Relaxed structures from a DFT study of an adatom of Sb on free-standing monolayer 1T-SnSe2

They can include metastable forms and reference structures, such as a clean host or a free molecule. Learned potentials proposed many of the starting structures, and made any amorphous part.

A slab (SbSe72Sn36, charge +1), relaxed in r2SCAN+rVV10:
109
Lattice="22.8928 0 0 -11.4464 19.8258 0 0 0 19" pbc="T T F"
Se 11.456 4.405 7.139
Se 15.246 4.405 7.139
Se 18.997 4.448 7.079
Se 7.708 4.452 7.076
Se 9.541 7.72 7.139
Se 13.35 7.708 7.13
Se 17.159 7.718 7.136
Se 11.436 11.002 7.136
Se 15.263 11.002 7.133
Se 13.349 14.23 7.073
Se 5.683 1.059 7.223
Se 9.536 1.095 7.17
Se 13.35 1.084 7.173
Se 17.164 1.094 7.171
Se 21.017 1.057 7.225
Se 0.052 4.395 7.225
Se 3.757 4.395 7.226
Se -1.906 7.712 7.168
Se 1.905 7.683 7.207
Se 5.714 7.713 7.172
Se -3.804 11.021 7.166
Se -0.004 11.018 7.189
Se 3.813 11.018 7.193
Se 7.612 11.021 7.173
Se -5.721 14.32 7.163
Se -1.906 14.314 7.187
Se 1.904 14.318 7.195
Se 5.714 14.314 7.192
Se 9.527 14.32 7.168
Se -3.841 17.636 7.202
Se 0.002 17.621 7.191
Se 3.806 17.62 7.193
Se 7.648 17.635 7.206
Se -7.615 17.677 7.22
Se 11.422 17.677 7.224
Se 1.904 1.102 7.424
Sn 5.882 3.397 8.605
Sn 20.822 3.395 8.614
Sn 13.35 16.337 8.608
Sn 9.584 3.306 8.72
Sn 13.351 3.301 8.74
Sn 17.118 3.305 8.721
Sn 7.653 6.649 8.721
Sn 11.453 6.614 8.717
Sn 15.249 6.614 8.715
Sn 19.048 6.648 8.718
Sn -5.725 9.913 8.734
Sn 9.533 9.914 8.739
Sn 13.351 9.901 8.713
Sn 11.42 13.174 8.716
Sn 15.28 13.174 8.713
Sn 1.903 3.393 8.836
Sn -0.023 6.646 8.781
Sn 3.831 6.647 8.785
Sn -1.912 9.926 8.756
Sn 1.903 9.922 8.778
Sn 5.719 9.927 8.762
Sn -3.807 13.209 8.753
Sn -0.001 13.218 8.772
Sn 3.808 13.218 8.775
Sn 7.614 13.21 8.76
Sn -5.704 16.485 8.775
Sn -1.904 16.515 8.774
Sn 1.903 16.516 8.774
Sn 5.71 16.515 8.779
Sn 9.511 16.484 8.781
Sn -7.558 19.779 8.833
Sn -3.776 19.822 8.781
Sn 0.008 19.817 8.761
Sn 3.799 19.817 8.761
Sn 7.583 19.822 8.783
Sn 11.363 19.78 8.835
Se 7.653 2.227 10.303
Se 11.435 2.207 10.327
Se 15.264 2.208 10.327
Se 19.044 2.225 10.307
Se -1.946 5.521 10.306
Se 5.754 5.516 10.304
Se 9.536 5.507 10.287
Se 13.351 5.52 10.302
Se 17.165 5.508 10.286
Se -3.821 8.803 10.322
Se 7.629 8.802 10.327
Se 11.455 8.805 10.301
Se 15.247 8.805 10.299
Se -5.735 12.119 10.319
Se -1.914 12.115 10.344
Se 5.72 12.115 10.349
Se 9.543 12.118 10.325
Se 13.351 12.114 10.282
Se -7.64 15.383 10.3
Se 11.448 15.383 10.303
Se 1.903 18.724 10.349
Se 1.904 5.544 10.389
Se -0.025 8.811 10.359
Se 3.831 8.811 10.363
Se 1.903 12.122 10.356
Se -3.83 15.402 10.355
Se 0 15.416 10.355
Se 3.805 15.416 10.357
Se 7.637 15.402 10.361
Se -5.695 18.704 10.385
Se -1.902 18.74 10.359
Se 5.708 18.74 10.362
Se 9.502 18.704 10.389
Se -0.004 2.2 10.543
Se 3.809 2.2 10.542
Se -9.543 18.723 10.54
Sb 1.905 1.099 11.927

A slab (SbSe72Sn36, charge +1, net moment 2 μB), relaxed in r2SCAN+rVV10:
109
Lattice="22.8928 0 0 -11.4464 19.8258 0 0 0 19" pbc="T T F"
Se 18.994 4.448 7.045
Se 7.723 4.451 7.036
Se 13.356 14.212 7.037
Se 11.467 4.398 7.118
Se 15.248 4.396 7.121
Se 9.549 7.73 7.12
Se 13.356 7.712 7.112
Se 17.167 7.728 7.122
Se 11.438 10.989 7.123
Se 15.274 10.989 7.123
Se 5.67 1.086 7.227
Se 9.533 1.097 7.157
Se 13.357 1.09 7.163
Se 17.177 1.096 7.161
Se 21.044 1.082 7.234
Se 0.055 4.365 7.242
Se 3.766 4.366 7.24
Se -1.897 7.718 7.161
Se 1.911 7.696 7.197
Se 5.715 7.72 7.159
Se -3.804 11.013 7.165
Se 0.004 11.011 7.188
Se 3.814 11.011 7.187
Se 7.623 11.015 7.165
Se -5.719 14.332 7.161
Se -1.902 14.325 7.187
Se 1.908 14.322 7.194
Se 5.722 14.325 7.188
Se 9.534 14.332 7.163
Se -3.836 17.623 7.197
Se 0.001 17.61 7.187
Se 3.818 17.611 7.188
Se 7.653 17.621 7.2
Se -7.637 17.664 7.23
Se 11.454 17.666 7.234
Se 1.903 1.133 7.434
Sn 5.911 3.406 8.556
Sn 20.806 3.403 8.568
Sn 13.356 16.304 8.553
Sn 9.595 3.304 8.698
Sn 13.357 3.3 8.725
Sn 17.119 3.303 8.704
Sn -3.84 6.649 8.704
Sn 11.459 6.612 8.697
Sn 15.254 6.611 8.699
Sn 7.661 6.651 8.7
Sn -5.721 9.91 8.728
Sn 9.541 9.91 8.728
Sn 13.356 9.897 8.7
Sn 11.425 13.165 8.704
Sn 15.286 13.164 8.703
Sn -0.013 6.647 8.777
Sn 3.834 6.649 8.776
Sn -1.906 9.927 8.753
Sn 1.91 9.925 8.774
Sn 5.725 9.927 8.752
Sn -3.803 13.209 8.754
Sn 0.004 13.219 8.772
Sn 3.815 13.218 8.772
Sn 7.621 13.208 8.755
Sn -5.699 16.488 8.776
Sn -1.898 16.514 8.774
Sn 1.909 16.516 8.773
Sn 5.716 16.513 8.776
Sn 9.516 16.486 8.779
Sn -3.78 19.818 8.771
Sn 0.012 19.815 8.751
Sn 3.807 19.815 8.753
Sn 7.598 19.816 8.776
Sn 1.91 3.38 8.88
Sn -7.569 19.784 8.868
Sn 11.386 19.783 8.873
Se 7.628 2.248 10.275
Se 11.442 2.213 10.313
Se 15.268 2.212 10.316
Se 19.081 2.246 10.283
Se -1.937 5.477 10.286
Se 5.756 5.474 10.28
Se 9.542 5.497 10.265
Se 13.355 5.508 10.286
Se 17.172 5.497 10.269
Se -3.815 8.804 10.316
Se 7.635 8.804 10.315
Se 11.457 8.806 10.287
Se 15.255 8.808 10.287
Se -5.734 12.108 10.319
Se -1.909 12.106 10.345
Se 5.729 12.106 10.345
Se 9.551 12.108 10.32
Se 13.357 12.103 10.272
Se -7.668 15.41 10.278
Se 11.487 15.411 10.28
Se 1.91 18.721 10.343
Se 1.913 5.542 10.398
Se -0.013 8.82 10.354
Se 3.834 8.82 10.354
Se 1.909 12.114 10.356
Se -3.823 15.41 10.355
Se 0.002 15.422 10.356
Se 3.815 15.421 10.357
Se 7.64 15.407 10.357
Se -5.676 18.686 10.398
Se -1.902 18.731 10.352
Se 5.717 18.729 10.355
Se 9.499 18.685 10.402
Se 0.008 2.227 10.59
Se 3.806 2.232 10.593
Se -9.543 18.718 10.613
Sb 1.91 1.102 11.964

A slab (SbSe72Sn36, charge +1), relaxed in HSE06:
109
Lattice="22.9362 0 0 -11.4681 19.8634 0 0 0 19" pbc="T T F"
Se 11.467 4.413 7.546
Se 9.555 7.725 7.546
Se 13.38 7.726 7.545
Se -3.823 11.036 7.543
Se 0 11.033 7.547
Se 3.823 11.036 7.542
Se -1.915 14.348 7.548
Se 1.914 14.348 7.547
Se -0.001 17.657 7.543
Se 5.722 1.104 7.619
Se 9.552 1.106 7.555
Se 13.381 1.106 7.552
Se 17.212 1.103 7.614
Se 2.025 1.169 7.641
Se 20.911 1.169 7.637
Se 3.817 4.405 7.617
Se 7.643 4.413 7.561
Se 15.293 4.413 7.558
Se 19.12 4.405 7.614
Se -1.902 7.721 7.572
Se 1.903 7.721 7.572
Se 5.735 7.721 7.553
Se 17.202 7.722 7.552
Se 7.649 11.037 7.552
Se 11.468 11.038 7.56
Se 15.287 11.038 7.553
Se -5.734 14.358 7.575
Se 5.733 14.356 7.572
Se 9.561 14.355 7.615
Se 13.374 14.356 7.617
Se 11.468 17.526 7.639
Se -3.833 17.652 7.576
Se 3.831 17.651 7.572
Se 0.001 4.4 7.681
Se -7.66 17.666 7.686
Se 7.658 17.664 7.68
Sn -0.001 0.001 8.656
Sn 9.566 3.318 9.12
Sn 13.37 3.317 9.118
Sn 7.655 6.627 9.12
Sn 11.468 6.621 9.109
Sn 15.28 6.626 9.118
Sn -3.841 6.662 9.139
Sn 3.841 6.663 9.141
Sn -5.731 9.934 9.109
Sn -1.913 9.945 9.113
Sn 1.913 9.945 9.113
Sn 5.731 9.934 9.109
Sn 9.557 9.921 9.119
Sn 13.378 9.921 9.119
Sn -7.62 13.207 9.141
Sn -3.813 13.235 9.114
Sn 0 13.243 9.106
Sn 3.812 13.235 9.113
Sn 7.619 13.206 9.139
Sn -1.9 16.549 9.115
Sn 1.899 16.548 9.113
Sn -3.779 19.86 9.143
Sn 0 19.86 9.111
Sn 3.778 19.859 9.139
Sn 5.768 3.331 9.161
Sn 17.168 3.33 9.156
Sn 0 6.669 9.169
Sn 11.467 13.203 9.159
Sn -5.694 16.53 9.173
Sn 5.693 16.529 9.169
Sn -1.954 3.406 9.256
Sn 1.954 3.406 9.258
Sn -9.498 16.469 9.259
Sn 9.496 16.468 9.256
Sn -7.543 19.855 9.261
Sn 7.542 19.853 9.255
Se 7.667 2.216 10.704
Se 11.468 2.205 10.677
Se 15.269 2.215 10.7
Se 5.752 5.534 10.703
Se 9.563 5.522 10.678
Se 13.373 5.522 10.677
Se 17.185 5.533 10.7
Se 7.643 8.83 10.677
Se 11.468 8.821 10.677
Se 15.293 8.83 10.676
Se -3.832 8.86 10.687
Se 0 8.866 10.701
Se 3.832 8.86 10.688
Se -5.712 12.116 10.688
Se -1.907 12.142 10.677
Se 1.907 12.142 10.676
Se 5.711 12.116 10.687
Se 9.552 12.116 10.701
Se 13.383 12.116 10.702
Se -3.791 15.431 10.703
Se 0 15.444 10.677
Se 3.79 15.431 10.701
Se -1.88 18.753 10.69
Se 1.88 18.752 10.688
Se 3.842 2.22 10.769
Se 19.094 2.218 10.764
Se -1.953 5.613 10.752
Se 1.953 5.614 10.753
Se -7.585 15.367 10.755
Se 7.583 15.365 10.752
Se 11.467 15.427 10.766
Se -5.632 18.749 10.757
Se 5.631 18.749 10.752
Se 0 2.712 11.019
Se -9.126 18.51 11.024
Se 9.121 18.507 11.019
Sb -0.002 0.001 11.458

A slab (SbSe72Sn36, charge +1), relaxed in HSE06:
109
Lattice="22.9362 0 0 -11.4681 19.8634 0 0 0 19" pbc="T T F"
Se 11.483 4.411 7.138
Se 15.28 4.411 7.14
Se 7.728 4.46 7.073
Se 19.039 4.455 7.082
Se 9.563 7.734 7.136
Se 13.381 7.721 7.127
Se 17.198 7.731 7.137
Se 11.461 11.022 7.133
Se 15.298 11.022 7.132
Se 13.379 14.256 7.07
Se 21.067 1.049 7.242
Se 5.691 1.055 7.24
Se 9.557 1.095 7.173
Se 13.379 1.085 7.174
Se 17.202 1.094 7.176
Se 0.068 4.402 7.244
Se 3.761 4.4 7.243
Se -1.904 7.726 7.173
Se 1.912 7.697 7.214
Se 5.727 7.726 7.173
Se -3.807 11.042 7.167
Se 0.001 11.039 7.192
Se 3.822 11.039 7.194
Se 7.629 11.042 7.17
Se -5.727 14.349 7.166
Se -1.906 14.343 7.191
Se 1.911 14.345 7.198
Se 5.727 14.342 7.193
Se 9.549 14.349 7.169
Se -7.625 17.719 7.238
Se -3.845 17.67 7.21
Se 0.004 17.652 7.194
Se 3.816 17.652 7.195
Se 7.667 17.668 7.214
Se 11.448 17.719 7.242
Se 1.912 1.104 7.459
Sn 5.903 3.408 8.592
Sn 20.865 3.402 8.608
Sn 13.379 16.36 8.594
Sn 9.608 3.31 8.706
Sn 13.381 3.306 8.727
Sn 17.154 3.309 8.711
Sn 11.479 6.626 8.7
Sn 15.283 6.625 8.701
Sn -3.846 6.661 8.708
Sn 7.671 6.664 8.706
Sn -5.73 9.931 8.72
Sn -1.911 9.945 8.744
Sn 5.733 9.946 8.746
Sn 9.554 9.932 8.722
Sn 13.38 9.919 8.696
Sn -7.621 13.197 8.699
Sn -3.81 13.234 8.74
Sn 7.632 13.234 8.744
Sn 11.443 13.197 8.701
Sn 0.013 19.854 8.748
Sn 3.81 19.854 8.749
Sn -0.02 6.658 8.777
Sn 3.842 6.658 8.779
Sn 1.911 9.939 8.766
Sn 0.003 13.242 8.76
Sn 3.819 13.242 8.762
Sn -5.711 16.514 8.77
Sn -1.904 16.546 8.764
Sn 1.911 16.547 8.763
Sn 5.726 16.546 8.767
Sn 9.532 16.513 8.774
Sn -7.571 19.815 8.849
Sn -3.78 19.86 8.774
Sn 7.602 19.86 8.779
Sn 1.91 3.402 8.852
Sn 11.391 19.816 8.855
Se 7.673 2.236 10.279
Se 11.463 2.212 10.299
Se 15.293 2.212 10.301
Se 19.078 2.23 10.286
Se -1.951 5.536 10.287
Se 5.777 5.527 10.279
Se 9.56 5.518 10.255
Se 13.38 5.53 10.272
Se 17.2 5.519 10.259
Se -3.827 8.822 10.296
Se -0.022 8.831 10.335
Se 3.846 8.831 10.337
Se 7.65 8.821 10.297
Se 11.48 8.821 10.269
Se 15.279 8.822 10.269
Se -5.742 12.139 10.292
Se -1.915 12.137 10.318
Se 1.911 12.144 10.33
Se 5.736 12.137 10.32
Se 9.564 12.137 10.294
Se 13.38 12.136 10.251
Se -7.653 15.406 10.274
Se -3.833 15.428 10.331
Se 0.004 15.445 10.33
Se 3.817 15.444 10.331
Se 7.654 15.426 10.335
Se 11.475 15.406 10.277
Se -1.9 18.775 10.335
Se 1.91 18.759 10.323
Se 5.72 18.774 10.338
Se 1.914 5.567 10.376
Se -5.695 18.737 10.371
Se 9.518 18.734 10.378
Se 3.81 2.195 10.548
Se -9.559 18.773 10.55
Se 0.012 2.198 10.551
Sb 1.915 1.104 11.93

A slab (SbSe72Sn36, charge +1, net moment 2 μB), relaxed in HSE06:
109
Lattice="22.9362 0 0 -11.4681 19.8634 0 0 0 19" pbc="T T F"
Se 7.743 4.469 7.036
Se 19.027 4.463 7.042
Se 13.38 14.237 7.033
Se 11.487 4.411 7.124
Se 15.275 4.409 7.123
Se 9.566 7.749 7.126
Se 13.379 7.73 7.116
Se 17.198 7.746 7.123
Se 11.457 11.015 7.126
Se 15.302 11.016 7.125
Se 5.679 1.096 7.242
Se 9.545 1.103 7.165
Se 13.378 1.095 7.166
Se 17.207 1.101 7.161
Se 21.086 1.085 7.245
Se -1.902 7.738 7.162
Se 1.915 7.717 7.2
Se 5.725 7.738 7.164
Se -3.813 11.041 7.166
Se 0.003 11.039 7.187
Se 3.82 11.037 7.187
Se 7.637 11.041 7.167
Se -5.733 14.366 7.166
Se -1.906 14.358 7.188
Se 1.91 14.353 7.194
Se 5.73 14.356 7.186
Se 9.551 14.363 7.164
Se -0.003 17.648 7.189
Se 3.822 17.649 7.187
Se -7.654 17.702 7.241
Se -3.845 17.663 7.204
Se 7.666 17.658 7.2
Se 11.475 17.708 7.245
Se 0.061 4.38 7.256
Se 3.77 4.378 7.258
Se 1.897 1.154 7.451
Sn 5.929 3.421 8.538
Sn 13.381 16.332 8.529
Sn 20.842 3.415 8.552
Sn 9.614 3.314 8.693
Sn 13.381 3.309 8.714
Sn 17.149 3.312 8.69
Sn 11.48 6.629 8.688
Sn 15.283 6.628 8.686
Sn -3.847 6.667 8.69
Sn 7.674 6.67 8.692
Sn -5.732 9.933 8.715
Sn 9.557 9.934 8.718
Sn 13.381 9.92 8.688
Sn -1.91 9.95 8.737
Sn 5.735 9.951 8.739
Sn -7.619 13.194 8.693
Sn -3.812 13.24 8.742
Sn 7.634 13.239 8.74
Sn 11.444 13.195 8.693
Sn 0.008 19.857 8.741
Sn 3.812 19.856 8.737
Sn -0.015 6.664 8.766
Sn 3.84 6.665 8.767
Sn 1.912 9.948 8.759
Sn 0.002 13.248 8.758
Sn 3.82 13.248 8.757
Sn -5.713 16.528 8.77
Sn 5.726 16.549 8.759
Sn 9.533 16.524 8.767
Sn -1.905 16.551 8.763
Sn 1.91 16.552 8.759
Sn -3.794 19.86 8.767
Sn 7.613 19.858 8.763
Sn 1.912 3.389 8.894
Sn -7.591 19.831 8.881
Sn 11.412 19.829 8.883
Se 9.561 5.514 10.243
Se 17.203 5.513 10.24
Se 13.382 12.131 10.244
Se 11.512 15.444 10.25
Se 11.466 2.222 10.291
Se 15.295 2.219 10.288
Se 7.639 2.263 10.251
Se 19.112 2.256 10.253
Se -1.947 5.496 10.258
Se 5.769 5.487 10.255
Se 13.381 5.523 10.26
Se -3.824 8.825 10.287
Se -0.015 8.842 10.326
Se 3.841 8.842 10.328
Se 7.65 8.827 10.291
Se 11.478 8.828 10.262
Se 15.284 8.828 10.26
Se -5.745 12.132 10.293
Se -1.913 12.133 10.316
Se 1.911 12.141 10.326
Se 5.739 12.134 10.316
Se 9.567 12.134 10.293
Se -7.691 15.441 10.25
Se -3.831 15.441 10.329
Se 7.653 15.438 10.328
Se 0 15.454 10.328
Se 3.822 15.454 10.326
Se -1.907 18.773 10.328
Se 1.913 18.761 10.315
Se 5.725 18.77 10.324
Se 1.914 5.567 10.378
Se -5.674 18.717 10.385
Se 9.505 18.72 10.378
Se 0.015 2.239 10.593
Se 3.79 2.253 10.609
Se -9.579 18.772 10.629
Sb 1.907 1.109 11.967

A slab (SbSe72Sn36, net moment 1 μB), relaxed in HSE06:
109
Lattice="22.9362 0 0 -11.4681 19.8634 0 0 0 19" pbc="T T F"
Se 19.003 4.486 7.048
Se 13.385 14.224 7.054
Se 9.565 1.098 7.227
Se 13.376 1.093 7.192
Se 17.208 1.107 7.159
Se 21.041 1.11 7.18
Se 7.651 4.419 7.227
Se 11.442 4.405 7.204
Se 15.251 4.417 7.155
Se -1.9 7.743 7.194
Se 1.907 7.734 7.245
Se 5.731 7.739 7.225
Se 9.534 7.711 7.204
Se 13.36 7.716 7.167
Se 17.182 7.748 7.159
Se -3.814 11.043 7.199
Se 0.004 11.048 7.215
Se 3.827 11.049 7.211
Se 7.633 11.041 7.192
Se 11.449 11.004 7.155
Se 15.299 11.012 7.159
Se -1.9 14.347 7.215
Se -5.716 14.353 7.197
Se 1.917 14.351 7.208
Se 5.729 14.354 7.188
Se 9.563 14.354 7.162
Se -3.819 17.65 7.248
Se 0.012 17.656 7.212
Se 3.826 17.651 7.188
Se 7.66 17.666 7.171
Se 11.482 17.668 7.186
Se 5.725 0.985 7.284
Se 0.039 4.406 7.267
Se 3.715 4.47 7.279
Se -7.636 17.699 7.276
Se 2 1.156 7.411
Sn 20.843 3.422 8.52
Sn 13.383 16.344 8.536
Sn 19.101 0 8.734
Sn 17.147 3.315 8.699
Sn 15.269 6.626 8.724
Sn -3.849 6.67 8.717
Sn -5.736 9.933 8.749
Sn 13.37 9.915 8.724
Sn -7.618 13.198 8.718
Sn 7.64 13.244 8.744
Sn 11.443 13.196 8.7
Sn 9.549 16.547 8.735
Sn 5.738 16.557 8.747
Sn 3.82 19.861 8.744
Sn 5.797 3.348 8.804
Sn 9.563 3.298 8.801
Sn 13.363 3.305 8.755
Sn 7.635 6.636 8.8
Sn 11.452 6.615 8.76
Sn -0.008 6.669 8.803
Sn 3.838 6.659 8.829
Sn 1.912 9.949 8.79
Sn 5.731 9.946 8.774
Sn 9.541 9.924 8.755
Sn -1.907 9.951 8.77
Sn -3.806 13.239 8.77
Sn 0.008 13.248 8.777
Sn 3.827 13.249 8.766
Sn -5.697 16.526 8.807
Sn -1.897 16.548 8.791
Sn 1.918 16.556 8.766
Sn -3.783 19.861 8.834
Sn 0.009 19.858 8.775
Sn 11.435 19.851 8.782
Sn 1.931 3.401 8.893
Sn -7.559 19.839 8.899
Se 19.137 2.259 10.23
Se 11.519 15.446 10.236
Se 11.493 2.207 10.341
Se 15.312 2.218 10.305
Se -1.956 5.495 10.265
Se 9.562 5.523 10.344
Se 13.388 5.527 10.307
Se 17.195 5.514 10.261
Se -3.834 8.825 10.317
Se 11.478 8.835 10.307
Se 15.281 8.825 10.294
Se 7.655 8.854 10.341
Se -5.745 12.134 10.318
Se -1.915 12.139 10.342
Se 13.371 12.139 10.263
Se 1.915 12.158 10.344
Se 5.741 12.156 10.329
Se 9.575 12.155 10.306
Se -7.685 15.423 10.271
Se 0.017 15.446 10.344
Se 3.837 15.46 10.325
Se 7.671 15.456 10.308
Se 9.494 18.726 10.34
Se 1.929 18.761 10.329
Se 5.75 18.782 10.308
Se 7.751 2.171 10.407
Se 1.881 5.602 10.414
Se 5.752 5.631 10.405
Se -0.036 8.848 10.363
Se 3.827 8.868 10.364
Se -3.825 15.411 10.364
Se -5.675 18.695 10.417
Se -1.874 18.747 10.366
Se 3.83 2.214 10.595
Se 0.043 2.285 10.574
Se -9.47 18.766 10.579
Sb 1.819 1.059 11.952

A slab (SbSe72Sn36, net moment 3 μB), relaxed in HSE06:
109
Lattice="22.9362 0 0 -11.4681 19.8634 0 0 0 19" pbc="T T F"
Se 7.734 4.468 7.047
Se 13.377 14.243 7.05
Se 11.496 4.41 7.144
Se 19.029 4.463 7.071
Se 13.381 7.724 7.139
Se 9.565 7.751 7.143
Se 11.45 11.016 7.144
Se 15.308 11.014 7.145
Se 5.684 1.092 7.246
Se 9.552 1.096 7.173
Se 13.38 1.1 7.187
Se 17.206 1.095 7.188
Se 15.268 4.41 7.153
Se -1.903 7.726 7.187
Se 1.908 7.72 7.217
Se 5.721 7.728 7.178
Se 17.195 7.747 7.153
Se -3.819 11.037 7.188
Se 0.009 11.036 7.206
Se 3.809 11.037 7.205
Se 7.639 11.039 7.186
Se 1.91 14.347 7.211
Se -5.73 14.354 7.174
Se -1.907 14.355 7.2
Se 5.726 14.357 7.206
Se 9.548 14.356 7.179
Se -0.006 17.648 7.2
Se 3.827 17.649 7.207
Se -7.66 17.705 7.247
Se -3.83 17.661 7.205
Se 7.648 17.662 7.218
Se 21.066 1.088 7.262
Se 0.034 4.386 7.261
Se 3.783 4.383 7.253
Se 11.475 17.706 7.255
Se 1.905 1.106 7.441
Sn 5.918 3.419 8.544
Sn 13.377 16.34 8.547
Sn 20.845 3.415 8.573
Sn 9.608 3.312 8.706
Sn 13.379 3.31 8.739
Sn 17.152 3.312 8.723
Sn 11.477 6.628 8.709
Sn 15.281 6.627 8.716
Sn -3.849 6.665 8.723
Sn 7.671 6.667 8.707
Sn -5.733 9.933 8.74
Sn 9.554 9.934 8.735
Sn 13.378 9.922 8.709
Sn -7.622 13.198 8.707
Sn 11.441 13.198 8.709
Sn -0.012 6.655 8.788
Sn 3.832 6.655 8.78
Sn -1.911 9.945 8.762
Sn 1.91 9.942 8.779
Sn 5.73 9.945 8.757
Sn -3.814 13.239 8.754
Sn 0 13.245 8.773
Sn 3.819 13.245 8.775
Sn 7.632 13.239 8.758
Sn -5.714 16.53 8.771
Sn -1.906 16.55 8.769
Sn 5.724 16.549 8.78
Sn 9.532 16.528 8.782
Sn 1.909 16.552 8.773
Sn -3.792 19.858 8.771
Sn 0.007 19.857 8.754
Sn 3.812 19.857 8.762
Sn 7.61 19.857 8.789
Sn 1.909 3.379 8.892
Sn -7.591 19.832 8.883
Sn 11.407 19.831 8.894
Se 11.465 2.221 10.308
Se 15.285 2.22 10.317
Se 7.626 2.256 10.26
Se 19.124 2.252 10.283
Se -1.944 5.487 10.282
Se 5.767 5.479 10.264
Se 9.556 5.519 10.26
Se 13.376 5.521 10.285
Se 17.197 5.521 10.275
Se -3.837 8.827 10.317
Se -0.01 8.836 10.348
Se 3.833 8.834 10.344
Se 7.657 8.823 10.309
Se 11.468 8.828 10.282
Se 15.286 8.83 10.286
Se -5.747 12.134 10.309
Se -1.918 12.141 10.334
Se 1.909 12.137 10.344
Se 5.736 12.137 10.335
Se 9.567 12.132 10.309
Se 13.378 12.138 10.262
Se -7.697 15.442 10.262
Se -3.827 15.442 10.336
Se 7.645 15.438 10.345
Se 11.517 15.44 10.266
Se -0.008 15.454 10.34
Se 3.823 15.452 10.344
Se -1.907 18.768 10.336
Se 1.906 18.765 10.334
Se 5.722 18.765 10.349
Se 1.913 5.589 10.399
Se -5.676 18.727 10.387
Se 9.496 18.724 10.4
Se -0.009 2.212 10.625
Se 3.827 2.212 10.622
Se -9.56 18.754 10.621
Sb 1.914 1.102 11.953

A slab (SbSe72Sn36, charge -1), relaxed in r2SCAN+rVV10:
109
Lattice="22.8928 0 0 -11.4464 19.8258 0 0 0 19" pbc="T T F"
Se 3.911 4.455 7.092
Se 9.546 14.215 7.092
Se 17.188 1.034 7.241
Se 1.909 1.099 7.202
Se 5.713 1.104 7.191
Se 9.549 1.089 7.21
Se 13.339 1.093 7.209
Se -0.028 4.415 7.247
Se 7.662 4.407 7.178
Se 11.453 4.389 7.187
Se 15.232 4.425 7.156
Se 19.146 4.427 7.241
Se -1.884 7.726 7.236
Se 1.899 7.735 7.215
Se 5.748 7.736 7.189
Se 9.541 7.711 7.18
Se 13.373 7.715 7.186
Se 17.171 7.73 7.207
Se -3.808 11.028 7.233
Se 0.005 11.017 7.244
Se 3.811 11.02 7.235
Se 7.622 10.983 7.19
Se 11.462 10.99 7.177
Se 15.279 11.015 7.208
Se -5.7 14.328 7.221
Se -1.91 14.323 7.243
Se 1.91 14.317 7.245
Se 5.699 14.317 7.216
Se 13.349 14.33 7.191
Se -7.637 17.628 7.209
Se -3.809 17.602 7.222
Se -0.005 17.613 7.235
Se 3.816 17.597 7.237
Se 7.611 17.646 7.248
Se 11.451 17.626 7.202
Se 20.91 1.148 7.37
Sn 2.076 3.394 8.591
Sn 9.547 16.334 8.591
Sn 5.775 3.304 8.747
Sn 17.077 3.36 8.702
Sn 11.474 13.176 8.746
Sn 9.55 3.297 8.778
Sn 13.337 3.295 8.773
Sn -1.911 3.39 8.844
Sn -3.82 6.647 8.813
Sn 3.843 6.645 8.764
Sn 7.648 6.61 8.763
Sn 11.454 6.606 8.765
Sn 15.264 6.631 8.772
Sn 0.018 6.651 8.817
Sn -5.716 9.928 8.797
Sn -1.902 9.927 8.823
Sn 1.911 9.926 8.818
Sn 5.729 9.912 8.799
Sn 9.548 9.9 8.762
Sn 13.368 9.91 8.776
Sn -7.621 13.221 8.789
Sn -3.813 13.223 8.815
Sn 0.001 13.219 8.829
Sn 3.808 13.211 8.819
Sn 7.615 13.178 8.764
Sn -9.523 16.51 8.787
Sn -5.722 16.523 8.801
Sn -1.91 16.52 8.817
Sn 1.9 16.513 8.824
Sn 5.697 16.488 8.819
Sn -11.396 19.799 8.805
Sn -7.611 19.821 8.787
Sn -3.811 19.818 8.791
Sn -0.008 19.815 8.799
Sn 3.782 19.813 8.814
Sn 7.557 19.79 8.845
Se 3.813 2.24 10.304
Se 1.929 5.482 10.327
Se 5.745 5.495 10.327
Se 9.54 5.506 10.345
Se 13.37 5.5 10.339
Se 11.45 8.815 10.344
Se 9.563 12.106 10.326
Se 7.666 15.417 10.327
Se 11.415 15.406 10.304
Se 7.628 2.223 10.361
Se 11.452 2.209 10.364
Se 15.222 2.209 10.363
Se 17.147 5.543 10.363
Se -1.888 5.562 10.414
Se -3.826 8.831 10.395
Se 0.025 8.816 10.408
Se 3.829 8.806 10.382
Se 7.65 8.803 10.351
Se 15.262 8.808 10.363
Se -5.716 12.114 10.385
Se -1.915 12.119 10.405
Se 1.925 12.108 10.408
Se 5.736 12.11 10.382
Se 13.337 12.111 10.359
Se -7.649 15.427 10.377
Se -3.821 15.425 10.393
Se -0.005 15.428 10.406
Se 3.826 15.399 10.41
Se -9.464 18.684 10.403
Se -5.737 18.74 10.378
Se -1.901 18.722 10.387
Se 1.888 18.727 10.397
Se 5.688 18.683 10.415
Se 19.047 2.224 10.537
Se -0.028 2.289 10.579
Se 9.453 18.71 10.58
Sb 21.024 1.082 11.908
